Relaxed point defects in MgTa2N3 (P63/mcm)

Each is one defect in a periodic cell, named by the atoms that it adds and removes. Nearby atoms may have rearranged, and its site needn't be the most stable one. Unless it was free, the lattice is the bulk crystal's, which may come from another functional.

One interstitial C atom (CMg16N48Ta32, charge +2), loosely relaxed in r2SCAN:
97
Lattice="10.4149 0 0 5.2074 9.0196 0 0 0 10.4452" pbc="T T T"
Ta 5.263 0.046 0.006
Mg 2.633 1.511 0.001
Mg 7.816 1.531 0.005
Mg 10.425 3.031 0
Mg 13.041 7.543 0.02
C 6.67 7.608 1.048
N 3.574 0.054 1.248
N 6.069 1.527 1.248
N 11.255 1.46 1.242
N 3.466 3.042 1.249
N 8.667 3.043 1.239
N 6.095 4.559 1.245
N 8.734 5.969 1.241
N 11.274 7.552 1.241
N 8.663 0.057 1.289
N 11.306 4.503 1.251
N 13.811 5.979 1.286
N 5.5 7.557 1.498
Ta 1.815 0.022 2.612
Ta 6.917 0.034 2.616
Ta 4.341 1.552 2.605
Ta 9.508 1.563 2.598
Ta 6.922 3.03 2.608
Ta 12.134 2.996 2.612
Ta 4.341 4.5 2.617
Ta 9.569 4.509 2.603
Ta 6.973 6.038 2.617
Ta 12.09 6.025 2.62
Ta 9.556 7.521 2.599
Ta 14.516 7.491 2.744
N 11.233 1.473 3.942
N 3.497 0.015 3.958
N 8.69 0.045 3.988
N 6.058 1.516 3.969
N 3.453 3.036 3.972
N 8.659 3.04 3.965
N 6.08 4.528 3.961
N 11.298 4.505 3.974
N 8.664 6.012 3.959
N 13.831 5.982 4.008
N 11.258 7.545 3.98
N 6.052 7.556 3.996
Ta 5.214 0.012 5.209
Mg 2.609 1.516 5.203
Mg 7.807 1.525 5.22
Mg 5.204 3.017 5.222
Mg 10.406 3.015 5.208
Ta 7.81 4.519 5.218
Mg 5.213 6.017 5.234
Mg 10.413 6.02 5.214
Mg 7.82 7.525 5.221
Ta 0.014 0.009 5.275
Ta 13.007 4.5 5.259
Mg 12.99 7.529 5.262
N 1.731 0.019 6.455
N 6.932 0.021 6.465
N 4.358 1.505 6.459
N 9.565 1.504 6.466
N 6.963 3.038 6.461
N 12.16 3.025 6.469
N 4.325 4.519 6.472
N 9.534 4.512 6.459
N 6.965 6.007 6.456
N 12.166 6.007 6.469
N 4.36 7.543 6.477
N 9.576 7.548 6.451
Ta 3.498 0.02 7.801
Ta 8.676 0.013 7.825
Ta 0.897 1.538 7.813
Ta 6.095 1.53 7.822
Ta 3.496 3.002 7.831
Ta 8.692 3.012 7.827
Ta 6.083 4.521 7.819
Ta 11.285 4.525 7.828
Ta 3.491 6.029 7.832
Ta 8.711 6.023 7.797
Ta 6.11 7.505 7.82
Ta 11.324 7.517 7.817
N 1.761 0.046 9.128
N 9.662 7.553 9.131
N 6.95 0.022 9.185
N 4.371 1.499 9.186
N 9.56 1.53 9.188
N 1.758 3.036 9.19
N 6.966 3.046 9.184
N 4.321 4.52 9.187
N 9.539 4.524 9.18
N 6.982 5.995 9.164
N 12.186 6.01 9.196
N 4.372 7.536 9.201
Mg 8.061 7.513 10.213
Ta 10.443 0.08 10.279
Mg 5.217 3.032 10.431
Ta 7.837 4.532 10.433
Ta 13.013 4.513 10.443
Mg 5.201 5.99 10.399
Mg 10.462 6.021 10.43

One interstitial C atom (CMg16N48Ta32, charge +4), loosely relaxed in r2SCAN:
97
Lattice="10.4149 0 0 5.2074 9.0196 0 0 0 10.4452" pbc="T T T"
Mg 7.839 1.534 0.002
Mg 10.415 6.01 0.005
Mg 7.782 7.508 0.002
Mg 13.009 7.497 0.009
N 11.215 1.448 1.237
N 6.151 1.512 1.222
N 3.504 3.057 1.232
N 8.707 3.055 1.237
N 6.129 4.518 1.24
N 13.838 5.968 1.248
N 5.974 7.474 1.202
N 11.244 7.555 1.25
N 13.895 9.008 1.243
N 11.341 4.464 1.266
N 8.672 6.007 1.255
N 3.498 0.051 1.373
C 3.033 0.753 2.61
Ta 9.507 1.539 2.608
Ta 4.667 1.738 2.613
Ta 1.76 2.907 2.61
Ta 7.041 3.069 2.612
Ta 4.387 4.524 2.611
Ta 9.595 4.507 2.613
Ta 6.924 6.01 2.609
Ta 12.125 6.016 2.61
Ta 14.637 7.438 2.611
Ta 9.536 7.456 2.61
Ta 6.583 8.83 2.609
Ta 12.221 9.018 2.611
N 3.5 0.05 3.844
N 11.218 1.446 3.982
N 6.156 1.511 3.998
N 8.708 3.049 3.983
N 3.504 3.057 3.988
N 6.129 4.517 3.981
N 11.34 4.463 3.957
N 8.674 6.008 3.969
N 13.84 5.968 3.974
N 5.976 7.471 4.015
N 11.248 7.549 3.969
N 13.894 9.003 3.977
Mg 2.597 1.509 5.228
Mg 7.837 1.531 5.222
Mg 10.42 3.006 5.226
Ta 7.819 4.526 5.241
Mg 5.191 5.992 5.239
Mg 10.416 6.007 5.217
Mg 7.781 7.507 5.221
Mg 13.008 7.496 5.214
Mg 5.231 3.029 5.251
Ta 2.6 4.505 5.257
Ta 10.476 9.017 5.319
Ta 15.572 9.015 5.291
N 6.922 0 6.473
N 4.352 1.488 6.463
N 9.545 1.49 6.481
N 1.746 3.014 6.476
N 6.967 3.038 6.481
N 4.317 4.508 6.484
N 9.53 4.518 6.483
N 6.955 5.999 6.478
N 12.152 5.994 6.47
N 14.74 7.524 6.491
N 9.544 7.55 6.458
N 6.914 9.013 6.468
Ta 3.449 0.007 7.832
Ta 0.875 1.514 7.832
Ta 6.078 1.534 7.831
Ta 3.477 2.987 7.834
Ta 8.691 2.997 7.836
Ta 6.066 4.511 7.834
Ta 11.268 4.507 7.833
Ta 8.681 6.032 7.83
Ta 13.887 6.017 7.831
Ta 6.085 7.492 7.837
Ta 11.285 7.488 7.831
Ta 13.867 9.018 7.831
N 6.926 0.001 9.194
N 4.349 1.491 9.202
N 9.543 1.493 9.186
N 1.745 3.014 9.19
N 6.963 3.036 9.186
N 4.318 4.507 9.182
N 9.533 4.518 9.186
N 6.955 6.002 9.19
N 12.152 5.997 9.193
N 14.736 7.521 9.178
N 9.544 7.551 9.209
N 6.92 9.013 9.199
Ta 5.274 0.002 10.332
Mg 2.598 1.51 10.44
Mg 5.229 3.029 10.418
Mg 10.42 3.006 10.441
Ta 7.821 4.525 10.419
Ta 13.016 4.508 10.408
Mg 5.191 5.992 10.428
Ta 15.577 9.014 10.362

One interstitial C atom (CMg16N48Ta32), loosely relaxed in r2SCAN:
97
Lattice="10.4149 0 0 5.2074 9.0196 0 0 0 10.4452" pbc="T T T"
Mg 7.826 1.508 0.006
Mg 5.17 2.942 0.007
Mg 10.377 3.031 0.018
Ta 7.787 4.494 0.018
Ta 13.024 4.556 0.01
Mg 5.208 6.003 0.019
Mg 10.402 5.998 0.026
Mg 7.787 7.48 0.011
Mg 13.052 7.514 0.012
Ta 5.215 9.012 0.042
N 3.715 0.784 0.705
N 6.125 1.468 1.29
N 11.263 1.487 1.275
N 8.66 3.014 1.265
N 3.432 3.138 1.3
N 6.081 4.493 1.269
N 11.3 4.511 1.271
N 8.663 5.95 1.286
N 13.875 6.008 1.272
N 6.049 7.516 1.281
N 11.31 7.505 1.285
N 13.914 9.017 1.274
C 8.653 8.818 1.549
Ta 4.295 1.541 2.622
Ta 9.535 1.518 2.634
Ta 6.935 2.978 2.63
Ta 12.128 3.003 2.634
Ta 4.334 4.531 2.636
Ta 9.549 4.48 2.639
Ta 6.916 6.002 2.645
Ta 12.144 6.016 2.636
Ta 14.742 7.496 2.641
Ta 12.186 9.013 2.628
Ta 9.556 7.398 2.681
Ta 6.902 8.985 2.713
N 6.049 1.463 3.964
N 11.25 1.501 4.009
N 3.446 3.032 3.986
N 8.655 3.01 3.998
N 6.083 4.494 3.991
N 11.292 4.505 3.997
N 8.651 5.961 4.017
N 13.87 6 3.998
N 6.04 7.496 4.024
N 11.282 7.538 3.996
N 13.905 9.019 3.991
N 8.693 8.992 4.071
Ta 10.41 0.001 5.245
Mg 2.589 1.507 5.242
Mg 7.804 1.495 5.234
Mg 5.202 3.011 5.226
Mg 10.4 3.01 5.24
Mg 5.195 6.011 5.248
Mg 10.408 6.006 5.247
Mg 13.015 7.523 5.24
Ta 7.793 4.504 5.255
Ta 13.006 4.514 5.258
Mg 7.799 7.505 5.266
Ta 10.389 9.011 5.255
N 4.348 1.51 6.444
N 1.706 0.004 6.495
N 6.937 0.001 6.48
N 9.55 1.493 6.481
N 6.951 3.023 6.477
N 12.144 3.035 6.474
N 4.318 4.524 6.478
N 9.516 4.517 6.491
N 6.944 5.998 6.49
N 12.155 6.011 6.475
N 9.554 7.528 6.498
N 14.762 7.538 6.494
Ta 3.476 0.033 7.84
Ta 8.68 0.012 7.844
Ta 6.093 1.53 7.802
Ta 11.27 1.523 7.826
Ta 3.486 3.01 7.815
Ta 6.062 4.518 7.847
Ta 11.261 4.532 7.835
Ta 13.888 6.032 7.845
Ta 11.295 7.51 7.841
Ta 8.687 3.001 7.85
Ta 8.676 6.028 7.854
Ta 6.075 7.51 7.856
N 4.425 1.531 9.05
N 1.706 0.004 9.205
N 6.952 0.007 9.188
N 9.561 1.49 9.215
N 6.947 3.025 9.207
N 12.116 3.109 9.162
N 4.31 4.515 9.206
N 9.513 4.521 9.214
N 6.944 5.996 9.222
N 12.153 6.015 9.213
N 4.354 7.54 9.218
N 9.555 7.542 9.224
Mg 2.38 1.681 10.274
Ta 10.515 8.939 10.44

One interstitial C atom (CMg16N48Ta32, charge -2), loosely relaxed in r2SCAN:
97
Lattice="10.4149 0 0 5.2074 9.0196 0 0 0 10.4452" pbc="T T T"
Ta 5.256 0.039 0.005
Mg 2.613 1.505 -0.001
Ta 7.838 4.523 0.022
Ta 12.999 4.512 0.003
Mg 13.068 7.53 0.005
Ta 5.309 8.939 0.113
N 6.09 1.52 1.243
N 3.465 3.048 1.246
N 8.682 3.028 1.24
N 6.11 4.523 1.24
N 11.291 4.513 1.247
N 8.738 5.991 1.237
N 5.361 7.164 1.152
N 11.28 7.559 1.245
C 6.615 7.753 1.196
N 8.649 0.023 1.279
N 3.579 0.079 1.266
N 11.303 1.555 1.274
N 13.74 5.956 1.295
Ta 6.941 0.034 2.622
Ta 9.537 1.541 2.606
Ta 4.363 1.563 2.619
Ta 6.942 3.028 2.609
Ta 12.148 3.031 2.621
Ta 4.328 4.527 2.618
Ta 9.559 4.526 2.611
Ta 12.095 6.029 2.63
Ta 6.966 6.109 2.559
Ta 9.564 7.54 2.616
Ta 1.807 0.116 2.67
Ta 14.601 7.501 2.697
N 6.07 7.552 3.942
N 3.519 0.04 4.001
N 8.672 0.066 3.993
N 6.075 1.522 3.982
N 11.254 1.547 3.991
N 3.47 3.042 3.988
N 8.669 3.047 3.969
N 6.094 4.532 3.965
N 11.287 4.523 3.988
N 8.675 6.017 3.962
N 13.842 6.006 4.016
N 11.271 7.55 3.991
Ta 5.213 0.018 5.211
Ta 10.417 0.006 5.193
Mg 2.606 1.529 5.235
Mg 7.818 1.53 5.232
Mg 5.215 3.027 5.222
Mg 10.411 3.026 5.231
Ta 2.61 4.522 5.216
Ta 7.803 4.535 5.189
Mg 5.214 6.031 5.21
Mg 10.414 6.027 5.225
Mg 7.815 7.539 5.21
Mg 13.009 7.54 5.25
N 6.961 6.018 6.447
N 1.73 0.016 6.454
N 6.941 0.023 6.472
N 4.366 1.512 6.462
N 9.562 1.508 6.462
N 6.966 3.043 6.457
N 12.159 3.034 6.47
N 4.327 4.52 6.46
N 9.529 4.526 6.459
N 12.159 6.01 6.468
N 4.359 7.543 6.454
N 9.573 7.549 6.458
Ta 3.484 0.026 7.811
Ta 8.695 0.019 7.825
Ta 6.096 1.531 7.828
Ta 11.293 1.523 7.822
Ta 3.483 3.001 7.824
Ta 8.701 3.006 7.827
Ta 6.088 4.516 7.806
Ta 11.28 4.523 7.828
Ta 8.701 6.029 7.808
Ta 13.895 6.037 7.812
Ta 6.095 7.527 7.819
Ta 11.312 7.523 7.826
N 1.735 0.046 9.134
N 14.766 7.559 9.137
N 6.953 0.017 9.191
N 4.365 1.506 9.196
N 9.586 1.481 9.192
N 1.748 3.026 9.191
N 6.971 3.042 9.188
N 4.301 4.476 9.164
N 9.538 4.523 9.188
N 6.983 5.995 9.169
N 12.173 6.013 9.196
N 9.628 7.552 9.163
Mg 5.184 5.882 10.245
Mg 7.986 7.527 10.275
Mg 7.864 1.503 10.429
Mg 5.223 3.013 10.441
Mg 10.421 2.984 10.428
Mg 10.449 6.024 10.436

One interstitial C atom (CMg16N48Ta32, charge -1, atomic moments summing to 0.7 μB), loosely relaxed in r2SCAN:
97
Lattice="10.4149 0 0 5.2074 9.0196 0 0 0 10.4452" pbc="T T T"
Mg 7.821 1.508 0.007
Mg 5.17 2.946 0.008
Mg 10.376 3.032 0.019
Ta 7.79 4.497 0.021
Ta 13.022 4.554 0.015
Mg 5.206 6.001 0.019
Mg 10.402 6.001 0.026
Mg 7.783 7.482 0.015
Mg 13.042 7.517 0.011
Ta 10.498 8.949 0.007
Ta 5.209 9.01 0.038
N 3.706 0.774 0.7
N 6.132 1.485 1.283
N 11.262 1.482 1.275
N 8.666 3.015 1.265
N 3.444 3.14 1.289
N 6.082 4.495 1.273
N 11.301 4.51 1.27
N 8.666 5.949 1.287
N 13.874 6.009 1.27
N 6.036 7.513 1.28
N 11.309 7.502 1.283
N 13.907 9.015 1.276
C 8.619 8.8 1.538
Ta 4.295 1.512 2.613
Ta 9.534 1.513 2.635
Ta 6.94 2.984 2.629
Ta 12.137 2.999 2.634
Ta 4.341 4.529 2.637
Ta 9.552 4.483 2.644
Ta 6.92 6.002 2.646
Ta 12.145 6.016 2.637
Ta 14.736 7.497 2.644
Ta 12.171 9.014 2.635
Ta 9.566 7.418 2.684
Ta 6.9 8.979 2.707
N 8.691 -0.001 3.995
N 6.054 1.484 3.973
N 11.253 1.503 4.011
N 3.462 3.01 3.99
N 8.66 3.013 4
N 6.086 4.5 3.996
N 11.291 4.503 3.998
N 8.657 5.968 4.016
N 13.874 6.003 4
N 6.041 7.494 4.025
N 11.299 7.516 4.003
N 8.68 8.992 4.072
Ta 10.41 0.002 5.24
Mg 2.594 1.506 5.247
Mg 7.803 1.498 5.235
Mg 5.203 3.008 5.228
Mg 10.403 3.012 5.242
Ta 2.6 4.504 5.221
Mg 13.015 7.52 5.249
Ta 10.388 9.015 5.215
Ta 7.794 4.505 5.252
Mg 5.197 6.011 5.253
Mg 10.412 6.008 5.253
Mg 7.801 7.503 5.27
N 1.706 0.004 6.495
N 6.934 0.002 6.476
N 4.352 1.505 6.45
N 9.55 1.494 6.479
N 6.954 3.025 6.478
N 12.147 3.037 6.475
N 4.317 4.525 6.478
N 9.518 4.518 6.49
N 6.946 6.003 6.493
N 12.161 6.002 6.476
N 9.556 7.531 6.497
N 14.763 7.54 6.494
Ta 3.48 0.033 7.841
Ta 8.677 0.013 7.844
Ta 6.091 1.531 7.802
Ta 11.269 1.523 7.827
Ta 3.485 3.013 7.817
Ta 6.062 4.519 7.847
Ta 11.264 4.534 7.834
Ta 13.886 6.032 7.846
Ta 11.294 7.514 7.839
Ta 8.688 3.002 7.85
Ta 8.679 6.031 7.856
Ta 6.077 7.51 7.857
N 4.428 1.536 9.052
N 1.702 0.002 9.205
N 6.948 0.012 9.188
N 9.559 1.493 9.217
N 6.949 3.027 9.208
N 12.113 3.106 9.165
N 4.312 4.516 9.207
N 9.517 4.521 9.213
N 6.941 5.998 9.224
N 12.15 6.018 9.212
N 9.552 7.542 9.227
N 14.765 7.538 9.217
Mg 2.379 1.678 10.274

One interstitial C atom (CMg16N48Ta32, charge +3, atomic moments summing to 0.7 μB), loosely relaxed in r2SCAN:
97
Lattice="10.4149 0 0 5.2074 9.0196 0 0 0 10.4452" pbc="T T T"
Mg 10.415 6.01 0.005
Mg 7.784 7.51 0.002
Mg 13.011 7.495 0.009
N 6.156 1.509 1.205
N 11.224 1.452 1.232
N 8.706 3.049 1.239
N 3.5 3.054 1.224
N 6.124 4.519 1.241
N 13.845 5.97 1.245
N 5.975 7.468 1.199
N 11.245 7.548 1.246
N 13.89 9.008 1.238
N 11.334 4.466 1.262
N 8.675 6.01 1.254
N 3.48 0.064 1.373
Ta 6.997 0 2.61
C 3.016 0.795 2.609
Ta 9.513 1.522 2.608
Ta 4.676 1.713 2.612
Ta 1.766 2.918 2.61
Ta 7.036 3.065 2.612
Ta 4.378 4.52 2.611
Ta 9.59 4.509 2.612
Ta 6.923 6.006 2.609
Ta 12.126 6.008 2.61
Ta 14.643 7.446 2.612
Ta 9.543 7.469 2.611
Ta 6.603 8.816 2.61
N 3.483 0.064 3.843
N 11.225 1.449 3.989
N 6.159 1.509 4.014
N 8.707 3.045 3.98
N 3.501 3.055 3.995
N 6.125 4.519 3.981
N 11.334 4.467 3.96
N 8.675 6.009 3.97
N 13.844 5.97 3.976
N 5.976 7.465 4.02
N 11.249 7.544 3.972
N 13.89 9.005 3.982
Mg 2.595 1.509 5.228
Mg 7.838 1.53 5.225
Mg 5.23 3.028 5.248
Mg 10.42 3.005 5.225
Ta 2.603 4.503 5.247
Ta 7.82 4.525 5.236
Mg 5.19 5.993 5.242
Mg 10.415 6.008 5.217
Mg 7.782 7.509 5.22
Mg 13.01 7.495 5.213
Ta 5.271 0.001 5.315
Ta 15.574 9.017 5.275
N 4.351 1.491 6.463
N 9.544 1.49 6.479
N 1.746 3.015 6.475
N 6.967 3.036 6.48
N 4.318 4.508 6.483
N 9.531 4.517 6.481
N 6.955 6.001 6.474
N 12.15 5.994 6.469
N 9.544 7.549 6.457
N 14.741 7.524 6.489
N 6.915 9.012 6.468
N 12.132 9.018 6.473
Ta 3.452 0.004 7.831
Ta 0.873 1.51 7.832
Ta 6.079 1.53 7.832
Ta 3.476 2.989 7.835
Ta 8.689 3 7.836
Ta 6.073 4.513 7.833
Ta 11.272 4.509 7.833
Ta 8.681 6.03 7.831
Ta 13.885 6.017 7.832
Ta 6.082 7.495 7.837
Ta 11.284 7.489 7.832
Ta 13.872 9.017 7.831
N 6.927 -0.001 9.193
N 4.348 1.491 9.203
N 9.545 1.491 9.188
N 1.745 3.014 9.19
N 6.963 3.036 9.188
N 4.318 4.509 9.182
N 9.533 4.518 9.188
N 6.956 6.001 9.193
N 12.151 5.997 9.195
N 9.545 7.549 9.21
N 14.738 7.522 9.179
N 6.919 9.013 9.198
Ta 5.277 0.006 10.338
Mg 2.596 1.508 10.44
Mg 7.842 1.532 10.443
Mg 5.228 3.029 10.42
Mg 10.42 3.004 10.441
Ta 2.602 4.505 10.418
Ta 7.821 4.524 10.429
Mg 5.192 5.993 10.424
Ta 15.578 9.015 10.384

One interstitial Fe atom (FeMg16N48Ta32, charge +2), loosely relaxed in r2SCAN:
97
Lattice="10.4149 0 0 5.2074 9.0196 0 0 0 10.4452" pbc="T T T"
Mg 7.705 1.556 0.013
Mg 10.446 2.978 0.03
Mg 5.241 3.053 0.004
Ta 13.032 4.558 0.002
Mg 5.239 6.036 0.015
Mg 10.432 5.976 0.004
Mg 12.907 7.464 0.007
Ta 10.417 9.014 0.022
Fe 1.497 0.088 0.302
N 3.473 0.016 1.234
N 6.045 1.499 1.277
N 8.664 3.022 1.262
N 3.496 3.076 1.28
N 6.115 4.523 1.267
N 11.319 4.51 1.277
N 8.688 5.967 1.276
N 13.871 6.013 1.266
N 11.254 7.526 1.266
N 6.067 7.57 1.347
N 8.611 0.009 1.353
N 11.267 1.5 1.404
Ta 6.945 0.002 2.642
Ta 4.335 1.54 2.627
Ta 9.525 1.546 2.649
Ta 1.73 2.985 2.644
Ta 6.931 2.999 2.627
Ta 4.369 4.517 2.625
Ta 9.569 4.506 2.626
Ta 6.941 6.044 2.63
Ta 12.129 6.035 2.627
Ta 9.54 7.49 2.622
Ta 14.737 7.492 2.635
Ta 1.766 0.009 2.72
N 3.509 0 3.988
N 8.692 -0.001 3.991
N 6.058 1.488 3.973
N 11.266 1.501 4.024
N 3.474 3.026 3.983
N 8.666 3.03 3.983
N 6.1 4.511 3.971
N 11.305 4.51 3.975
N 8.679 5.991 3.974
N 13.868 5.988 3.974
N 6.064 7.515 4.01
N 11.267 7.529 3.976
Ta 5.204 0 5.231
Mg 2.609 1.508 5.247
Mg 7.808 1.511 5.223
Mg 5.215 3.01 5.223
Mg 10.417 3.005 5.242
Ta 2.606 4.505 5.22
Ta 7.812 4.515 5.227
Mg 5.207 6.008 5.23
Mg 10.42 6.006 5.224
Mg 7.821 7.507 5.233
Mg 13.013 7.507 5.22
Ta 15.615 9.014 5.224
N 4.366 1.501 6.457
N 9.567 1.488 6.476
N 1.755 3.014 6.493
N 6.959 3.027 6.466
N 4.321 4.502 6.467
N 9.533 4.501 6.472
N 6.957 5.99 6.463
N 12.162 5.981 6.463
N 4.347 7.524 6.462
N 9.576 7.511 6.456
N 6.923 9.013 6.464
N 12.128 9.014 6.465
Ta 6.087 1.517 7.82
Ta 3.495 2.997 7.821
Ta 8.682 3.002 7.822
Ta 6.069 4.513 7.827
Ta 11.283 4.496 7.834
Ta 3.475 6.001 7.814
Ta 8.701 6.006 7.815
Ta 6.097 7.487 7.8
Ta 11.298 7.491 7.824
Ta 8.724 9.005 7.795
Ta 13.846 9.012 7.774
Ta 0.884 1.492 7.854
N 7.091 8.924 9.017
N 14.694 7.457 9.137
N 4.411 1.492 9.176
N 9.471 1.54 9.152
N 1.758 3.044 9.199
N 6.948 3.032 9.186
N 4.324 4.521 9.192
N 9.533 4.495 9.196
N 6.955 5.977 9.19
N 12.153 5.989 9.192
N 9.608 7.524 9.176
N 12.115 9.018 9.188
Ta 15.121 8.997 10.293
Mg 2.847 1.765 10.387
Ta 7.826 4.475 10.436
Mg 7.981 7.307 10.381

One interstitial Fe atom (FeMg16N48Ta32, atomic moments summing to 1.8 μB), loosely relaxed in r2SCAN:
97
Lattice="10.4149 0 0 5.2074 9.0196 0 0 0 10.4452" pbc="T T T"
Mg 7.719 1.542 0.011
Mg 5.238 3.046 0.003
Mg 10.452 2.973 0.025
Ta 7.829 4.467 0.002
Ta 13.03 4.559 0.007
Mg 5.24 6.032 0.017
Mg 10.431 5.978 0.003
Mg 12.921 7.476 0.006
Ta 10.411 9.014 0.03
Fe 1.52 0.058 0.367
N 3.473 0.006 1.238
N 8.612 0.006 1.344
N 6.049 1.496 1.264
N 8.672 3.011 1.255
N 3.492 3.066 1.27
N 6.11 4.515 1.26
N 11.318 4.511 1.264
N 8.69 5.966 1.266
N 13.878 6.014 1.258
N 11.256 7.523 1.257
N 11.283 1.543 1.397
N 6.071 7.506 1.353
Ta 6.926 0.001 2.642
Ta 4.334 1.528 2.625
Ta 9.533 1.532 2.65
Ta 6.936 3 2.626
Ta 4.355 4.52 2.626
Ta 9.559 4.504 2.626
Ta 6.944 6.019 2.638
Ta 12.138 6.031 2.623
Ta 4.33 7.502 2.643
Ta 9.542 7.501 2.625
Ta 1.734 0.004 2.746
Ta 1.739 3.013 2.651
N 3.507 0.002 3.998
N 8.675 0.001 3.995
N 6.058 1.49 3.983
N 11.267 1.517 4.034
N 3.477 3.029 3.991
N 8.668 3.024 3.99
N 6.097 4.504 3.982
N 11.302 4.521 3.985
N 8.68 5.991 3.984
N 13.872 5.996 3.983
N 6.062 7.501 4.025
N 11.266 7.529 3.985
Ta 5.205 0 5.231
Ta 10.405 0 5.219
Mg 2.61 1.511 5.24
Mg 7.807 1.509 5.223
Mg 5.216 3.01 5.224
Mg 10.414 3.011 5.24
Ta 2.606 4.506 5.221
Ta 7.814 4.513 5.22
Mg 5.205 6.007 5.232
Mg 10.421 6.008 5.225
Mg 7.819 7.506 5.234
Mg 13.015 7.508 5.222
N 6.931 9.014 6.448
N 4.367 1.503 6.455
N 9.552 1.494 6.463
N 1.752 3.024 6.472
N 6.957 3.026 6.466
N 4.324 4.505 6.467
N 9.532 4.506 6.47
N 6.957 5.988 6.461
N 12.161 5.987 6.465
N 4.344 7.518 6.46
N 9.576 7.513 6.457
N 12.131 9.015 6.466
Ta 0.892 1.497 7.807
Ta 6.088 1.515 7.822
Ta 3.492 2.999 7.815
Ta 8.687 3.001 7.822
Ta 6.072 4.511 7.828
Ta 11.281 4.499 7.833
Ta 3.476 6.003 7.816
Ta 8.695 6.009 7.812
Ta 6.103 7.497 7.797
Ta 11.296 7.494 7.825
Ta 8.71 9.014 7.79
Ta 13.857 9.014 7.774
N 7.035 8.989 9.008
N 14.708 7.46 9.135
N 4.403 1.49 9.176
N 9.491 1.538 9.154
N 6.952 3.026 9.192
N 12.167 3.041 9.193
N 4.326 4.516 9.192
N 9.534 4.496 9.196
N 6.954 5.974 9.189
N 12.154 5.992 9.197
N 9.599 7.526 9.175
N 12.117 9.017 9.188
Ta 15.157 9.001 10.304
Mg 2.82 1.757 10.367
Mg 7.974 7.298 10.366

One interstitial Fe atom (FeMg16N48Ta32, charge -2), loosely relaxed in r2SCAN:
97
Lattice="10.4149 0 0 5.2074 9.0196 0 0 0 10.4452" pbc="T T T"
Mg 7.745 1.517 0.006
Mg 5.229 3.037 0.002
Mg 10.454 2.977 0.022
Ta 7.824 4.45 0.01
Ta 13.031 4.569 0.012
Mg 5.247 6.04 0.017
Mg 10.436 5.98 0.002
Mg 12.951 7.5 0.004
Ta 10.406 9.017 0.048
Fe 1.589 0.008 0.419
N 8.688 9.009 1.234
N 8.627 0 1.335
N 6.053 1.495 1.263
N 8.677 3 1.25
N 3.485 3.058 1.26
N 6.105 4.508 1.258
N 11.315 4.514 1.258
N 8.693 5.957 1.261
N 13.885 6.016 1.26
N 11.263 7.52 1.257
N 11.276 1.554 1.375
N 6.057 7.472 1.37
Ta 4.322 1.524 2.623
Ta 6.935 2.995 2.625
Ta 12.144 3.017 2.647
Ta 4.354 4.516 2.627
Ta 9.561 4.501 2.628
Ta 6.938 6.012 2.641
Ta 12.14 6.028 2.623
Ta 4.335 7.505 2.647
Ta 9.532 7.495 2.628
Ta 12.134 9.018 2.644
Ta 1.72 0.004 2.733
Ta 9.537 1.52 2.651
N 3.503 0.001 4.002
N 8.648 0 4.004
N 6.054 1.491 3.986
N 11.269 1.53 4.037
N 3.475 3.03 3.991
N 8.667 3.015 3.992
N 6.089 4.498 3.984
N 11.298 4.523 3.987
N 8.68 5.99 3.987
N 13.871 5.999 3.985
N 6.063 7.49 4.038
N 11.26 7.529 3.989
Ta 5.196 0.002 5.235
Ta 10.398 0.001 5.186
Mg 2.603 1.508 5.233
Mg 7.803 1.51 5.228
Mg 5.214 3.009 5.223
Mg 10.407 3.013 5.239
Ta 2.603 4.501 5.228
Ta 7.807 4.519 5.212
Mg 5.201 6.008 5.238
Mg 10.421 6.009 5.225
Mg 7.814 7.511 5.234
Mg 13.013 7.51 5.227
N 1.726 -0.001 6.446
N 4.362 1.509 6.454
N 9.545 1.496 6.459
N 6.952 3.026 6.468
N 12.16 3.029 6.463
N 4.331 4.509 6.464
N 9.533 4.509 6.465
N 6.953 5.993 6.458
N 12.157 5.995 6.465
N 9.572 7.51 6.458
N 14.753 7.519 6.46
N 12.133 9.018 6.466
Ta 0.89 1.509 7.795
Ta 6.088 1.513 7.824
Ta 3.491 3.007 7.809
Ta 8.687 3.006 7.824
Ta 6.068 4.508 7.827
Ta 11.272 4.51 7.831
Ta 3.478 6.008 7.82
Ta 8.693 6.007 7.807
Ta 6.1 7.509 7.797
Ta 11.296 7.502 7.826
Ta 8.696 9.017 7.794
Ta 13.867 9.018 7.782
N 1.811 0.013 9.016
N 14.723 7.471 9.145
N 6.914 -0.001 9.188
N 4.396 1.493 9.181
N 9.517 1.544 9.153
N 6.952 3.016 9.195
N 12.16 3.062 9.181
N 4.328 4.516 9.193
N 9.537 4.501 9.197
N 6.95 5.963 9.184
N 12.155 6.005 9.2
N 9.601 7.528 9.175
Mg 2.771 1.762 10.337
Mg 7.978 7.263 10.343
Ta 15.257 9.014 10.327
